Relaxed structures: P4/mbm Nb3B2(100) on Fd-3m Pd13Te3(100)

4 cells of Nb3B2(100) on 1 of Pd13Te3(100), with [012] along [011]; the film is strained by +2.9% and −3.1% in the plane and +0.6% along its normal. The learned potential PET-MAD placed the film on the substrate, for up to three pairs of terminations. DFT then relaxed up to 6 Å on each side of the interface, with the rest of the substrate held and the rest of the film rigid, and the same atoms of each slab alone.

The interface (32 B, 48 Nb, 52 Pd and 12 Te atoms), relaxed in r2SCAN+rVV10:
144
Lattice="9.0118 0 0 0 9.0118 0 0 0 38.4" pbc="T T F"
Te 6.813 0.006 7.052
Pd 4.476 6.573 7.179
Pd 2.537 4.554 7.287
Pd 0.064 2.991 7.692
Te 0.123 5.572 7.847
Pd 0.062 0.182 8.382
Pd 6.813 6.839 8.508
Pd 2.214 7.044 8.535
Pd 2.41 2.116 8.629
Pd 6.667 2.115 8.576
Pd 4.547 8.989 8.602
Pd 4.861 4.412 8.788
Pd 7.494 4.458 9.669
Pd 1.622 4.483 9.818
Te 4.452 6.706 9.989
Te 4.508 2.192 10.081
Pd 0.008 6.855 10.207
Pd 2.111 0.034 10.281
Pd 0.035 2.181 10.252
Pd 6.955 8.99 10.278
Pd 6.649 2.452 11.623
Pd 6.612 6.542 11.591
Pd 2.374 6.585 11.645
Pd 4.525 8.968 11.561
Te 0.003 0.004 11.728
Pd 2.389 2.443 11.663
Pd 4.491 4.496 11.726
Pd 9.002 4.512 11.92
Pd 0 2.064 13.137
Pd 0 6.948 13.137
Pd 2.253 0 13.27
Pd 6.759 0 13.27
Te 2.253 4.506 13.27
Te 6.759 4.506 13.27
Pd 4.506 2.064 13.404
Pd 4.506 6.948 13.404
Pd 4.562 4.468 14.652
Pd 2.169 2.387 14.824
Pd 6.884 6.633 14.783
Te 4.466 0.024 14.866
Pd 6.869 2.355 14.892
Pd 8.996 4.476 14.87
Pd 2.074 6.694 14.864
Pd 8.961 8.944 15.022
Pd 2.352 0.062 16.343
Pd 4.57 6.732 16.323
Pd 6.532 8.906 16.331
Te 0.067 2.149 16.411
Pd 2.54 4.576 16.426
Pd 4.487 2.222 16.475
Te 8.899 6.707 16.506
Pd 6.595 4.543 16.606
Pd 0.215 4.375 17.825
Pd 6.921 2.06 17.909
Te 4.477 4.66 18.108
Pd 2.411 6.736 18.092
Pd 2.277 2.601 18.19
Pd 4.529 8.804 18.173
Pd 8.601 8.915 18.154
Pd 6.601 6.881 18.325
Te 2.038 0.207 19.006
Pd 4.722 2.175 19.436
Pd 6.979 4.334 19.443
Pd 0.092 6.51 19.49
Nb 6.604 0.153 20.06
Nb 8.867 2.367 20.051
Nb 2.084 4.623 20.082
Nb 4.346 6.91 20.141
B 4.343 0.19 20.616
B 6.584 2.456 20.594
B 8.818 4.66 20.605
B 2.052 6.89 20.619
Nb 2.498 2.012 21.094
Nb 4.743 4.284 21.107
Nb 6.963 6.525 21.088
Nb 0.215 8.746 21.085
B 7.493 1.516 21.827
B 0.728 3.749 21.834
B 2.975 5.993 21.863
B 5.254 8.272 21.853
Nb 5.046 1.715 22.295
Nb 7.301 3.956 22.302
Nb 0.526 6.199 22.311
Nb 2.799 8.446 22.257
Nb 0.548 1.686 23.124
Nb 2.796 3.938 23.139
Nb 5.04 6.21 23.148
Nb 7.312 8.452 23.138
B 2.941 1.545 23.582
B 5.19 3.812 23.584
B 7.439 6.06 23.584
B 0.689 8.307 23.581
Nb 6.985 2.013 24.267
Nb 0.223 4.261 24.27
Nb 2.472 6.522 24.274
Nb 4.723 8.778 24.27
B 8.755 0.242 24.909
B 1.994 2.493 24.91
B 4.247 4.747 24.918
B 6.501 7.003 24.917
Nb 2.146 0.091 25.373
Nb 4.399 2.344 25.373
Nb 6.652 4.597 25.373
Nb 8.905 6.85 25.373
Nb 6.654 0.088 26.256
Nb 8.907 2.341 26.256
Nb 2.148 4.594 26.256
Nb 4.401 6.846 26.256
B 4.253 0.236 26.709
B 6.506 2.489 26.709
B 8.759 4.742 26.709
B 2 6.995 26.709
Nb 2.475 2.016 27.355
Nb 4.728 4.269 27.355
Nb 6.981 6.521 27.355
Nb 0.222 8.774 27.355
B 7.444 1.552 28.029
B 0.685 3.805 28.029
B 2.938 6.058 28.029
B 5.191 8.311 28.029
Nb 5.06 1.683 28.473
Nb 7.313 3.936 28.473
Nb 0.554 6.189 28.473
Nb 2.807 8.442 28.473
Nb 0.543 1.695 29.326
Nb 2.796 3.948 29.326
Nb 5.049 6.201 29.326
Nb 7.302 8.454 29.326
B 3.01 1.481 29.727
B 5.263 3.734 29.727
B 7.516 5.987 29.727
B 0.757 8.24 29.727
Nb 6.986 2.012 30.585
Nb 0.227 4.265 30.585
Nb 2.48 6.518 30.585
Nb 4.733 8.771 30.585
B 8.854 0.144 30.916
B 2.095 2.397 30.916
B 4.348 4.65 30.916
B 6.601 6.903 30.916
Nb 2.04 0.2 31.42
Nb 4.293 2.453 31.42
Nb 6.546 4.706 31.42
Nb 8.799 6.959 31.42

The slab of Fd-3m Pd13Te3(100) alone (52 Pd and 12 Te atoms), relaxed in r2SCAN+rVV10:
64
Lattice="9.0118 0 0 0 9.0118 0 0 0 25.6" pbc="T T F"
Te 6.813 0.006 6.577
Pd 4.476 6.573 6.704
Pd 2.537 4.554 6.813
Pd 0.064 2.991 7.218
Te 0.123 5.572 7.372
Pd 0.062 0.182 7.908
Pd 6.813 6.839 8.034
Pd 6.667 2.115 8.101
Pd 2.214 7.044 8.061
Pd 4.547 8.989 8.128
Pd 2.41 2.116 8.154
Pd 4.861 4.412 8.314
Pd 7.494 4.458 9.194
Pd 1.622 4.483 9.343
Te 4.452 6.706 9.514
Te 4.508 2.192 9.607
Pd 0.008 6.855 9.732
Pd 2.111 0.034 9.807
Pd 0.035 2.181 9.777
Pd 6.955 8.99 9.804
Pd 6.649 2.452 11.149
Pd 6.612 6.542 11.117
Pd 4.525 8.968 11.087
Pd 2.389 2.443 11.189
Pd 2.374 6.585 11.17
Te 0.003 0.004 11.253
Pd 4.491 4.496 11.252
Pd 9.002 4.512 11.445
Pd 0 2.064 12.662
Pd 0 6.948 12.662
Pd 2.253 0 12.796
Pd 6.759 0 12.796
Te 2.253 4.506 12.796
Te 6.759 4.506 12.796
Pd 4.506 2.064 12.929
Pd 4.506 6.948 12.929
Pd 4.512 4.508 14.151
Te 4.493 0.022 14.335
Pd 6.885 2.454 14.417
Pd 8.999 4.487 14.393
Pd 6.9 6.589 14.407
Pd 2.142 2.448 14.47
Pd 2.08 6.533 14.516
Pd 0.012 8.967 14.525
Pd 6.615 0.018 15.753
Pd 4.552 2.187 15.822
Pd 2.441 8.963 15.801
Pd 4.537 6.868 15.852
Te 9.004 2.183 16.018
Te 8.931 6.707 16.14
Pd 6.191 4.521 16.208
Pd 2.996 4.485 16.369
Pd 0.433 4.397 17.291
Pd 6.9 2.078 17.442
Pd 2.202 2.125 17.469
Pd 0.043 8.997 17.502
Pd 2.391 6.848 17.617
Pd 6.696 7.132 17.61
Pd 4.553 0.19 17.68
Te 4.694 5.555 18.202
Pd 4.582 3.001 18.372
Pd 7.112 4.538 18.717
Pd 0.013 6.573 18.86
Te 2.299 0.039 19.003

The strained slab of P4/mbm Nb3B2(100) alone (32 B and 48 Nb atoms), relaxed in r2SCAN+rVV10:
80
Lattice="9.0118 0 0 0 9.0118 0 0 0 25.6" pbc="T T F"
Nb 6.589 0.152 7.201
Nb 8.842 2.405 7.201
Nb 2.083 4.658 7.201
Nb 4.336 6.911 7.201
B 4.386 0.102 7.678
B 6.639 2.355 7.678
B 8.892 4.608 7.678
B 2.133 6.861 7.678
Nb 2.534 1.954 8.036
Nb 4.787 4.207 8.036
Nb 7.04 6.46 8.036
Nb 0.281 8.713 8.036
B 7.55 1.444 8.895
B 0.791 3.697 8.895
B 3.044 5.95 8.895
B 5.297 8.203 8.895
Nb 5.055 1.686 9.274
Nb 7.308 3.939 9.274
Nb 0.549 6.192 9.274
Nb 2.802 8.445 9.274
Nb 0.582 1.653 10.125
Nb 2.835 3.906 10.125
Nb 5.088 6.159 10.125
Nb 7.341 8.412 10.125
B 2.957 1.532 10.566
B 5.209 3.784 10.566
B 7.463 6.037 10.566
B 0.704 8.29 10.566
Nb 6.999 1.995 11.26
Nb 0.24 4.248 11.26
Nb 2.493 6.5 11.26
Nb 4.746 8.754 11.26
B 8.777 0.217 11.901
B 2.018 2.47 11.901
B 4.271 4.723 11.901
B 6.524 6.976 11.901
Nb 2.168 0.067 12.36
Nb 4.421 2.32 12.36
Nb 6.674 4.573 12.36
Nb 8.927 6.826 12.36
Nb 6.676 0.064 13.242
Nb 8.928 2.317 13.242
Nb 2.17 4.57 13.242
Nb 4.423 6.823 13.242
B 4.275 0.212 13.696
B 6.528 2.465 13.696
B 8.781 4.718 13.696
B 2.022 6.971 13.696
Nb 2.497 1.992 14.342
Nb 4.75 4.245 14.342
Nb 7.003 6.498 14.342
Nb 0.244 8.751 14.342
B 7.466 1.528 15.016
B 0.707 3.781 15.016
B 2.96 6.034 15.016
B 5.213 8.287 15.016
Nb 5.082 1.66 15.46
Nb 7.335 3.913 15.46
Nb 0.576 6.166 15.46
Nb 2.829 8.419 15.46
Nb 0.565 1.671 16.312
Nb 2.817 3.925 16.312
Nb 5.07 6.177 16.312
Nb 7.323 8.43 16.312
B 3.032 1.457 16.713
B 5.285 3.71 16.713
B 7.538 5.963 16.713
B 0.779 8.216 16.713
Nb 7.008 1.988 17.572
Nb 0.249 4.241 17.572
Nb 2.502 6.494 17.572
Nb 4.755 8.747 17.572
B 8.876 0.12 17.903
B 2.117 2.373 17.903
B 4.37 4.626 17.903
B 6.623 6.879 17.903
Nb 2.062 0.176 18.407
Nb 4.314 2.429 18.407
Nb 6.567 4.682 18.407
Nb 8.82 6.935 18.407

The interface (32 B, 48 Nb, 52 Pd and 12 Te atoms), relaxed in r2SCAN+rVV10:
144
Lattice="9.0118 0 0 0 9.0118 0 0 0 38.4" pbc="T T F"
Te 7.205 0.002 7.067
Pd 0.055 2.266 7.103
Pd 1.913 4.499 7.098
Pd 0.05 6.72 7.123
Te 8.569 4.487 8.226
Pd 0.403 9.008 8.422
Pd 4.691 0.002 8.536
Pd 2.388 2.131 8.527
Pd 6.613 2.217 8.457
Pd 6.614 6.798 8.462
Pd 2.391 6.879 8.522
Pd 4.182 4.505 8.725
Pd 1.65 4.508 9.799
Te 4.508 2.236 9.984
Pd 6.749 4.507 9.984
Te 4.507 6.776 9.981
Pd 7.062 0.002 10.114
Pd 9.003 2.232 10.064
Pd 9.004 6.779 10.066
Pd 2.289 9.009 10.249
Pd 4.639 0.002 11.512
Pd 6.632 2.332 11.643
Pd 2.369 2.431 11.599
Pd 2.369 6.581 11.6
Pd 6.629 6.681 11.641
Te 0.096 9.01 11.599
Pd 4.499 4.508 11.676
Pd 8.936 4.506 11.816
Pd 0 2.064 13.076
Pd 0 6.948 13.076
Pd 2.253 0 13.21
Pd 6.759 0 13.21
Te 2.253 4.506 13.21
Te 6.759 4.506 13.21
Pd 4.506 2.064 13.344
Pd 4.506 6.948 13.344
Pd 2.137 2.29 14.719
Pd 6.845 2.402 14.731
Pd 4.524 4.524 14.698
Te 4.607 0.013 14.797
Pd 9.002 4.553 14.751
Pd 2.151 6.628 14.795
Pd 6.828 6.632 14.848
Pd 0.075 8.992 14.941
Pd 6.74 0.127 16.223
Pd 2.466 0.014 16.265
Te 8.948 2.29 16.382
Pd 2.227 4.331 16.388
Te 0.02 6.756 16.411
Pd 4.388 6.946 16.438
Pd 4.56 2.16 16.467
Pd 6.839 4.439 16.577
Te 4.467 4.595 17.536
Pd 6.728 6.977 17.846
Pd 8.976 0.14 18.007
Pd 2.064 2.193 18.085
Pd 4.998 0.058 18.229
Pd 2.208 6.297 18.159
Pd 6.954 2.107 18.277
Pd 0.138 4.302 18.298
Te 2.579 8.708 18.897
Pd 4.434 2.512 19.406
Pd 6.618 4.67 19.416
Pd 8.854 6.837 19.479
Nb 4.687 6.619 20.009
Nb 6.966 8.835 20.045
Nb 0.194 2.058 20.106
Nb 2.421 4.346 20.064
B 2.488 2.087 20.588
B 4.734 4.332 20.624
B 6.964 6.544 20.559
B 0.206 8.794 20.607
Nb 6.583 2.467 21.043
Nb 4.323 0.245 21.055
Nb 8.816 4.686 21.059
Nb 2.048 6.982 21.066
B 8.296 0.712 21.84
B 1.557 2.99 21.831
B 3.797 5.251 21.812
B 6.054 7.474 21.798
Nb 1.738 0.541 22.233
Nb 4.012 2.791 22.272
Nb 6.248 5.041 22.273
Nb 8.497 7.272 22.286
Nb 6.237 0.539 23.112
Nb 8.504 2.779 23.118
Nb 1.735 5.051 23.112
Nb 3.984 7.307 23.096
B 3.847 0.684 23.556
B 6.109 2.93 23.558
B 8.356 5.175 23.559
B 1.594 7.44 23.558
Nb 8.823 0.211 24.249
Nb 2.062 2.466 24.247
Nb 4.312 4.728 24.246
Nb 6.559 6.976 24.244
B 7.044 1.988 24.89
B 0.287 4.24 24.89
B 2.541 6.498 24.884
B 4.792 8.749 24.883
Nb 4.643 2.14 25.347
Nb 6.896 4.393 25.347
Nb 0.137 6.646 25.347
Nb 2.39 8.899 25.347
Nb 0.134 2.142 26.23
Nb 2.387 4.395 26.23
Nb 4.64 6.648 26.23
Nb 6.893 8.901 26.23
B 2.535 1.994 26.683
B 4.788 4.247 26.683
B 7.041 6.5 26.683
B 0.282 8.753 26.683
Nb 4.315 0.216 27.329
Nb 6.567 2.469 27.329
Nb 8.82 4.722 27.329
Nb 2.062 6.975 27.329
B 8.357 0.679 28.003
B 1.598 2.932 28.003
B 3.851 5.185 28.003
B 6.104 7.438 28.003
Nb 1.73 0.548 28.447
Nb 3.982 2.801 28.447
Nb 6.235 5.054 28.447
Nb 8.488 7.307 28.447
Nb 6.247 0.537 29.3
Nb 8.5 2.79 29.3
Nb 1.741 5.042 29.3
Nb 3.994 7.295 29.3
B 3.78 0.751 29.7
B 6.033 3.004 29.7
B 8.286 5.257 29.7
B 1.527 7.51 29.7
Nb 8.817 0.221 30.559
Nb 2.058 2.474 30.559
Nb 4.311 4.727 30.559
Nb 6.564 6.98 30.559
B 6.949 2.089 30.89
B 0.19 4.342 30.89
B 2.443 6.595 30.89
B 4.696 8.848 30.89
Nb 4.752 2.034 31.394
Nb 7.005 4.287 31.394
Nb 0.246 6.54 31.394
Nb 2.499 8.792 31.394

The slab of Fd-3m Pd13Te3(100) alone (52 Pd and 12 Te atoms), relaxed in r2SCAN+rVV10:
64
Lattice="9.0118 0 0 0 9.0118 0 0 0 25.6" pbc="T T F"
Te 7.205 0.002 6.589
Pd 0.055 2.266 6.625
Pd 1.913 4.499 6.62
Pd 0.05 6.72 6.645
Te 8.569 4.487 7.748
Pd 0.403 9.008 7.944
Pd 2.388 2.131 8.049
Pd 6.613 2.217 7.98
Pd 6.614 6.798 7.984
Pd 2.391 6.879 8.044
Pd 4.691 0.002 8.058
Pd 4.182 4.505 8.247
Pd 1.65 4.508 9.322
Te 4.508 2.236 9.506
Pd 6.749 4.507 9.506
Te 4.507 6.776 9.503
Pd 7.062 0.002 9.636
Pd 9.003 2.232 9.586
Pd 9.004 6.779 9.588
Pd 2.289 9.009 9.771
Pd 4.639 0.002 11.034
Pd 2.369 2.431 11.121
Pd 2.369 6.581 11.122
Te 0.096 9.01 11.121
Pd 6.632 2.332 11.165
Pd 4.499 4.508 11.198
Pd 6.629 6.681 11.163
Pd 8.936 4.506 11.338
Pd 0 2.064 12.598
Pd 0 6.948 12.598
Pd 2.253 0 12.732
Pd 6.759 0 12.732
Te 2.253 4.506 12.732
Te 6.759 4.506 12.732
Pd 4.506 2.064 12.866
Pd 4.506 6.948 12.866
Pd 4.49 4.506 14.108
Te 4.613 -0.001 14.309
Pd 2.099 2.347 14.306
Pd 0.059 4.507 14.263
Pd 2.1 6.661 14.31
Pd 0.124 0.002 14.449
Pd 6.869 2.504 14.416
Pd 6.865 6.508 14.416
Pd 6.778 0 15.682
Pd 2.542 -0.001 15.804
Pd 4.427 2.162 15.81
Pd 4.426 6.849 15.813
Te 0.011 2.213 16.034
Pd 2.413 4.5 15.993
Te 0.003 6.804 16.026
Pd 5.439 4.505 16.537
Pd 8.149 4.508 16.907
Pd 0.214 0 17.433
Pd 6.787 2.143 17.366
Pd 6.785 6.872 17.368
Pd 4.841 0.001 17.488
Pd 2.162 2.191 17.513
Pd 2.152 6.813 17.503
Te 3.504 4.501 18.314
Pd 4.566 2.265 18.838
Pd 4.557 6.743 18.829
Te 2.688 9.005 18.927
Pd 6.242 4.507 18.967

The interface (32 B, 48 Nb, 52 Pd and 12 Te atoms), relaxed in r2SCAN+rVV10:
144
Lattice="9.0118 0 0 0 9.0118 0 0 0 38.4" pbc="T T F"
Pd 4.503 2.647 7.247
Pd 4.51 6.361 7.248
Te 2.148 0.003 7.275
Te 6.858 0.021 7.271
Pd 9.004 2.273 7.414
Pd 2.358 4.508 7.445
Pd 6.649 4.506 7.447
Pd 0.021 6.709 7.415
Te 9.008 4.493 8.597
Pd 4.508 0.005 8.735
Pd 6.66 6.912 8.85
Pd 9.009 9.001 8.816
Pd 2.358 2.109 8.862
Pd 6.644 2.113 8.871
Pd 2.37 6.904 8.863
Pd 4.504 4.505 9.165
Pd 1.96 4.505 10.287
Pd 7.048 4.512 10.289
Te 4.502 2.21 10.441
Pd 9.011 2.273 10.449
Te 4.513 6.804 10.434
Pd 0.003 6.735 10.451
Pd 2.093 9.01 10.59
Pd 6.917 9.011 10.592
Pd 4.504 0 11.895
Te 0 0 12.021
Pd 2.368 2.368 12.021
Pd 6.644 2.368 12.021
Pd 4.506 4.506 12.021
Pd 2.368 6.644 12.021
Pd 6.644 6.644 12.021
Pd 0 4.506 12.184
Pd 0 2.064 13.48
Pd 0 6.948 13.48
Pd 2.332 0.003 13.621
Te 6.757 4.434 13.593
Te 2.233 4.607 13.606
Pd 6.731 0.022 13.667
Pd 4.545 2.034 13.758
Pd 4.482 6.997 13.782
Pd 4.479 4.5 14.989
Pd 2.174 2.443 15.059
Pd 6.872 6.567 15.073
Pd 0.005 4.549 15.226
Pd 0.105 8.96 15.232
Pd 6.851 2.365 15.302
Pd 2.098 6.711 15.291
Te 4.468 0.028 15.372
Te 0.126 2.108 16.691
Pd 4.704 6.653 16.734
Pd 6.818 8.796 16.7
Te 8.81 6.862 16.845
Pd 4.341 2.425 16.864
Pd 2.435 4.424 16.914
Pd 2.211 0.427 16.96
Pd 6.456 4.58 16.958
Pd 2.346 6.954 18.049
Pd 8.941 4.355 18.101
Pd 4.578 0.011 18.216
Pd 6.755 2.138 18.152
Te 4.087 4.984 18.834
Pd 8.686 0.376 19.021
Pd 1.859 2.559 19.006
Pd 6.43 7.228 19.015
Nb 4.575 2.227 19.623
Nb 6.808 4.459 19.622
Nb 0.118 6.662 19.671
Nb 2.362 8.957 19.69
B 0.607 1.642 20.55
B 7.41 8.432 20.518
B 2.8 3.883 20.57
B 5.184 6.233 20.575
Nb 7.144 1.899 20.913
Nb 0.378 4.146 20.915
Nb 2.648 6.398 20.919
Nb 4.904 8.668 20.927
Nb 7.222 6.341 21.747
Nb 2.698 1.83 21.758
Nb 4.946 4.093 21.751
Nb 0.456 8.588 21.761
B 5.072 1.724 22.157
B 7.323 3.971 22.159
B 0.573 6.215 22.164
B 2.827 8.475 22.17
Nb 0.071 2.216 22.841
Nb 2.325 4.464 22.848
Nb 4.579 6.72 22.844
Nb 6.835 8.973 22.838
B 1.871 0.415 23.515
B 4.124 2.669 23.513
B 6.377 4.921 23.511
B 8.63 7.173 23.51
Nb 4.273 0.267 23.98
Nb 6.522 2.525 23.966
Nb 8.778 4.773 23.979
Nb 2.022 7.022 23.983
Nb 8.777 0.267 24.826
Nb 2.018 2.518 24.829
Nb 4.271 4.774 24.824
Nb 6.527 7.025 24.827
B 6.377 0.412 25.299
B 8.63 2.665 25.299
B 1.871 4.917 25.299
B 4.124 7.17 25.299
Nb 4.592 2.202 25.96
Nb 6.845 4.455 25.96
Nb 0.086 6.708 25.96
Nb 2.339 8.961 25.96
B 0.557 1.731 26.589
B 2.811 3.984 26.589
B 5.063 6.237 26.589
B 7.316 8.49 26.589
Nb 7.153 1.892 27.077
Nb 0.394 4.145 27.077
Nb 2.647 6.398 27.077
Nb 4.9 8.651 27.077
Nb 2.671 1.869 27.922
Nb 4.924 4.122 27.922
Nb 7.177 6.375 27.922
Nb 0.418 8.628 27.922
B 5.056 1.736 28.442
B 7.309 3.989 28.442
B 0.55 6.242 28.442
B 2.803 8.495 28.442
Nb 0.08 2.208 29.006
Nb 2.333 4.461 29.006
Nb 4.585 6.714 29.006
Nb 6.838 8.967 29.006
B 1.833 0.454 29.687
B 4.085 2.707 29.687
B 6.338 4.96 29.687
B 8.591 7.213 29.687
Nb 4.234 0.307 30.237
Nb 6.487 2.56 30.237
Nb 8.74 4.813 30.237
Nb 1.981 7.066 30.237
Nb 8.689 0.354 30.979
Nb 1.93 2.607 30.979
Nb 4.184 4.86 30.979
Nb 6.436 7.112 30.979
B 6.395 0.394 31.197
B 8.648 2.647 31.197
B 1.889 4.9 31.197
B 4.142 7.153 31.197

The slab of Fd-3m Pd13Te3(100) alone (52 Pd and 12 Te atoms), relaxed in r2SCAN+rVV10:
64
Lattice="9.0118 0 0 0 9.0118 0 0 0 25.6" pbc="T T F"
Te 6.858 0.021 6.947
Pd 4.503 2.647 6.923
Pd 4.51 6.361 6.925
Te 2.148 0.003 6.951
Pd 9.004 2.273 7.09
Pd 2.358 4.508 7.121
Pd 6.649 4.506 7.123
Pd 0.021 6.709 7.091
Te 9.008 4.493 8.273
Pd 4.508 0.005 8.411
Pd 2.358 2.109 8.538
Pd 6.644 2.113 8.547
Pd 2.37 6.904 8.539
Pd 6.66 6.912 8.526
Pd 9.009 9.001 8.492
Pd 4.504 4.505 8.841
Pd 1.96 4.505 9.963
Pd 7.048 4.512 9.965
Te 4.502 2.21 10.117
Pd 9.011 2.273 10.125
Pd 0.003 6.735 10.127
Te 4.513 6.804 10.11
Pd 2.093 9.01 10.266
Pd 6.917 9.011 10.268
Pd 4.504 0 11.571
Te 0 0 11.697
Pd 2.368 2.368 11.697
Pd 6.644 2.368 11.697
Pd 4.506 4.506 11.697
Pd 2.368 6.644 11.697
Pd 6.644 6.644 11.697
Pd 0 4.506 11.86
Pd 0 2.064 13.156
Pd 0 6.948 13.156
Pd 6.754 0.007 13.314
Te 2.244 4.508 13.275
Te 6.777 4.509 13.258
Pd 2.251 9.007 13.313
Pd 4.504 2.087 13.36
Pd 4.495 6.918 13.401
Pd 4.531 4.424 14.678
Te 4.497 0.056 14.812
Pd 8.989 4.483 14.822
Pd 2.073 6.542 14.942
Pd 6.908 6.569 14.919
Pd 2.226 2.496 14.972
Pd 6.792 2.51 14.966
Pd 9.005 8.949 14.978
Pd 6.584 0.04 16.247
Pd 4.499 6.779 16.171
Pd 2.409 9.002 16.243
Te 0 2.185 16.428
Pd 4.526 2.119 16.557
Te 8.96 6.665 16.617
Pd 6.109 4.519 16.925
Pd 3.098 4.436 16.978
Pd 0.456 4.387 17.705
Pd 2.111 2.072 17.896
Pd 6.952 2.127 17.891
Pd 2.164 6.928 17.946
Pd 0.031 8.989 17.858
Pd 6.824 7.067 17.992
Pd 4.476 8.743 18.032
Te 4.541 5.91 18.637

The strained slab of P4/mbm Nb3B2(100) alone (32 B and 48 Nb atoms), relaxed in r2SCAN+rVV10:
80
Lattice="9.0118 0 0 0 9.0118 0 0 0 25.6" pbc="T T F"
Nb 2.219 0.044 7.08
Nb 4.509 2.307 7.083
Nb 6.729 4.55 7.08
Nb 9.008 6.821 7.081
B 0.629 1.664 7.885
B 2.877 3.913 7.886
B 5.134 6.17 7.885
B 7.383 8.418 7.886
Nb 7.203 1.844 8.139
Nb 0.443 4.099 8.138
Nb 2.698 6.349 8.137
Nb 4.948 8.605 8.139
Nb 2.706 1.836 9.042
Nb 4.957 4.089 9.044
Nb 7.212 6.342 9.043
Nb 0.452 8.595 9.045
B 5.101 1.694 9.418
B 7.353 3.947 9.417
B 0.595 6.2 9.417
B 2.847 8.452 9.417
Nb 0.072 2.217 10.148
Nb 2.324 4.469 10.149
Nb 4.578 6.723 10.148
Nb 6.83 8.975 10.149
B 1.878 0.411 10.827
B 4.13 2.663 10.827
B 6.384 4.917 10.826
B 8.636 7.169 10.827
Nb 8.78 4.773 11.25
Nb 4.274 0.268 11.25
Nb 6.527 2.52 11.252
Nb 2.022 7.026 11.251
Nb 8.781 0.266 12.128
Nb 2.023 2.518 12.127
Nb 4.276 4.772 12.128
Nb 6.529 7.024 12.127
B 6.381 0.409 12.6
B 8.634 2.662 12.6
B 1.875 4.915 12.6
B 4.128 7.168 12.6
Nb 4.596 2.2 13.261
Nb 6.849 4.453 13.261
Nb 0.09 6.706 13.261
Nb 2.343 8.959 13.261
B 0.562 1.729 13.891
B 2.815 3.982 13.891
B 5.068 6.235 13.891
B 7.321 8.488 13.891
Nb 7.157 1.89 14.378
Nb 0.398 4.143 14.378
Nb 2.651 6.396 14.378
Nb 4.904 8.649 14.378
Nb 2.675 1.867 15.224
Nb 4.928 4.12 15.224
Nb 7.181 6.373 15.224
Nb 0.422 8.626 15.224
B 5.06 1.734 15.743
B 7.313 3.987 15.743
B 0.554 6.24 15.743
B 2.807 8.493 15.743
Nb 0.084 2.206 16.307
Nb 2.337 4.459 16.307
Nb 4.59 6.712 16.307
Nb 6.843 8.965 16.307
B 1.837 0.452 16.989
B 4.09 2.705 16.989
B 6.343 4.958 16.989
B 8.596 7.211 16.989
Nb 4.238 0.305 17.538
Nb 6.491 2.558 17.538
Nb 8.744 4.811 17.538
Nb 1.985 7.064 17.538
Nb 8.694 0.351 18.28
Nb 1.935 2.604 18.28
Nb 4.188 4.857 18.28
Nb 6.441 7.11 18.28
B 6.4 0.392 18.499
B 8.652 2.645 18.499
B 1.894 4.898 18.499
B 4.147 7.151 18.499
